Relaxed crystal structures

Cr2CuB2 (I-4m2), relaxed in r2SCAN:
{"group": "I-4m2", "cell": {"a": 2.94, "c": 21.112}, "sites": [["Cu", "4f", 0, 0.5, 0.0306], ["Cr", "4f", 0, 0.5, 0.8943], ["B", "4f", 0, 0.5, 0.1351], ["B", "4e", 0, 0, 0.182], ["Cr", "4e", 0, 0, 0.2881]]}

Cr2B2P (C2/m), relaxed in r2SCAN:
{"group": "C2/m", "cell": {"a": 5.712, "b": 5.696, "c": 8.524, "beta": 120.17}, "sites": [["P", "4i", 0.1157, 0, 0.1576], ["Cr", "8j", 0.0006, 0.2474, 0.3394], ["B", "4i", 0.33, 0, 0.4443], ["B", "4i", 0.8249, 0, 0.4288]]}
